Relaxed crystal structures

Mn2FeNbO6 (R3), relaxed in r2SCAN+U:
{"group": "R3", "cell": {"a": 5.264, "c": 13.957}, "sites": [["Nb", "3a", 0, 0, 0], ["Fe", "3a", 0, 0, 0.5028], ["Mn", "3a", 0, 0, 0.2779], ["Mn", "3a", 0, 0, 0.7834], ["O", "9b", 0.0505, 0.3415, 0.0658], ["O", "9b", 0.6485, 0.9476, 0.567]]}

LiMnNbO4 (Imma), relaxed in r2SCAN+U:
{"group": "Imma", "cell": {"a": 6.022, "b": 6.19, "c": 8.671}, "sites": [["Nb", "4a", 0, 0, 0], ["Li", "4d", 0.25, 0.25, 0.75], ["Mn", "4e", 0, 0.25, 0.3603], ["O", "8h", 0, 0.9896, 0.2216], ["O", "8i", 0.2207, 0.25, -0.0007]]}

Ba3MnNb2O9 (P-3m1), relaxed in r2SCAN+U:
{"group": "P-3m1", "cell": {"a": 5.831, "c": 7.169}, "sites": [["Ba", "1a", 0, 0, 0], ["Ba", "2d", "1/3", "2/3", 0.6662], ["Mn", "1b", 0, 0, 0.5], ["Nb", "2d", "1/3", "2/3", 0.1748], ["O", "3e", 0.5, 0, 0], ["O", "6i", 0.1739, 0.8261, 0.3209]]}

MnNb2O6 (P-31m), relaxed in r2SCAN+U:
{"group": "P-31m", "cell": {"a": 5.219, "c": 4.586}, "sites": [["Mn", "1a", 0, 0, 0], ["Nb", "2d", "1/3", "2/3", 0.5], ["O", "6k", 0.3555, 0, 0.2697]]}

CsMnNbO4 (I-4), relaxed in r2SCAN+U:
{"group": "I-4", "cell": {"a": 6.112, "c": 8.742}, "sites": [["Mn", "2a", 0, 0, 0], ["Nb", "2c", 0, 0.5, 0.25], ["Cs", "2b", 0, 0, 0.5], ["O", "8g", 0.0773, 0.264, 0.1296]]}

Ba4Mn2Nb2O11 (I4/mmm), relaxed in r2SCAN+U:
{"group": "I4/mmm", "cell": {"a": 5.813, "c": 16.499}, "sites": [["Ba", "4c", 0, 0.5, 0], ["Ba", "4d", 0, 0.5, 0.25], ["Nb", "4e", 0, 0, 0.1232], ["Mn", "4e", 0, 0, 0.366], ["O", "2a", 0, 0, 0], ["O", "4e", 0, 0, 0.2417], ["O", "16m", 0.243, 0.243, 0.1186]]}

MnNb2O6 (C2/m), relaxed in r2SCAN+U:
{"group": "C2/m", "cell": {"a": 9.901, "b": 3.769, "c": 6.8, "beta": 115.29}, "sites": [["Mn", "2a", 0, 0, 0], ["Nb", "4i", 0.1819, 0, 0.6422], ["O", "4i", 0.983, 0, 0.2964], ["O", "4i", 0.3452, 0, 0.8991], ["O", "4i", 0.3027, 0, 0.4323]]}

MnNb2O6 (P42/mnm), relaxed in r2SCAN:
{"group": "P4_2/mnm", "cell": {"a": 4.76, "c": 9.288}, "sites": [["Mn", "2a", 0, 0, 0], ["Nb", "4e", 0, 0, 0.3332], ["O", "4f", 0.3121, 0.3121, 0], ["O", "8j", 0.2945, 0.2945, 0.3212]]}

MnNbBO5 (C2/c), relaxed in r2SCAN+U:
{"group": "C2/c", "cell": {"a": 6.363, "b": 8.143, "c": 7.194, "beta": 114.81}, "sites": [["Mn", "4e", 0, 0.1546, 0.25], ["Nb", "4b", 0.5, 0, 0.5], ["B", "4e", 0, 0.181, 0.75], ["O", "4e", 0.5, 0.095, 0.75], ["O", "8f", 0.1723, 0.0677, 0.8994], ["O", "8f", 0.3967, 0.2145, 0.358]]}

Sr2MnNbO6 (I4/m), relaxed in r2SCAN+U:
{"group": "I4/m", "cell": {"a": 5.46, "c": 8.387}, "sites": [["Sr", "4d", 0, 0.5, 0.25], ["Mn", "2a", 0, 0, 0], ["Nb", "2b", 0, 0, 0.5], ["O", "4e", 0, 0, 0.2652], ["O", "8h", 0.2048, 0.2868, 0]]}
